Relaxed surfaces of C4Na3S (Immm)

Miller indices refer to the conventional cell with roughly a = 4.3 Å, b = 5.0 Å, c = 22.6 Å. A slab's termination, or an adsorbate's site, needn't be the most stable one. Unless it was free, the lattice is the bulk crystal's, which may come from another functional.

A (001) slab (8 C, 6 Na and 2 S atoms), relaxed in r2SCAN with the first 4 atoms held:
16
Lattice="4.3443 0 0 0 4.9711 0 0 0 23.8349" pbc="T T F"
Na 2.172 2.486 9.905
S 2.172 0 11.383
Na 0 0 13.088
Na 2.172 2.486 13.055
C 1.45 0 7.388
C 2.894 0 7.388
C 0.724 1.242 7.403
C 3.621 1.242 7.403
C 1.452 2.486 7.388
C 2.892 2.486 7.388
C 0.724 3.729 7.403
C 3.621 3.729 7.403
Na 0 0 9.744
S 0 2.486 14.674
Na 0 0 16.277
Na 2.172 2.486 16.448

A (001) slab (16 C, 12 Na and 4 S atoms), relaxed in r2SCAN with the first 10 atoms held:
32
Lattice="4.9711 0 0 0 8.6887 0 0 0 26.1424" pbc="T T F"
Na 2.486 2.172 10.747
Na 2.486 6.517 10.747
Na 0 0 10.78
Na 0 4.344 10.78
S 2.486 0 12.452
S 2.486 4.344 12.452
Na 0 0 13.929
Na 0 4.344 13.929
Na 2.486 2.172 14.117
Na 2.486 6.517 14.117
Na 0 8.688 7.492
Na 2.486 2.335 7.703
Na 2.486 6.349 7.703
S 0 2.177 9.173
S 0 6.511 9.173
C 0 0.717 16.443
C 1.241 1.443 16.422
C 3.73 1.443 16.422
C 1.241 2.902 16.422
C 3.73 2.902 16.422
C 0 3.628 16.443
C 2.486 3.628 16.45
C 0 5.069 16.448
C 1.243 5.794 16.435
C 3.728 5.794 16.435
C 1.243 7.24 16.435
C 3.728 7.24 16.435
C 0 7.964 16.448
C 2.486 0.717 16.451
C 2.486 5.072 16.45
C 2.486 7.961 16.451
Na 2.486 2.176 18.762
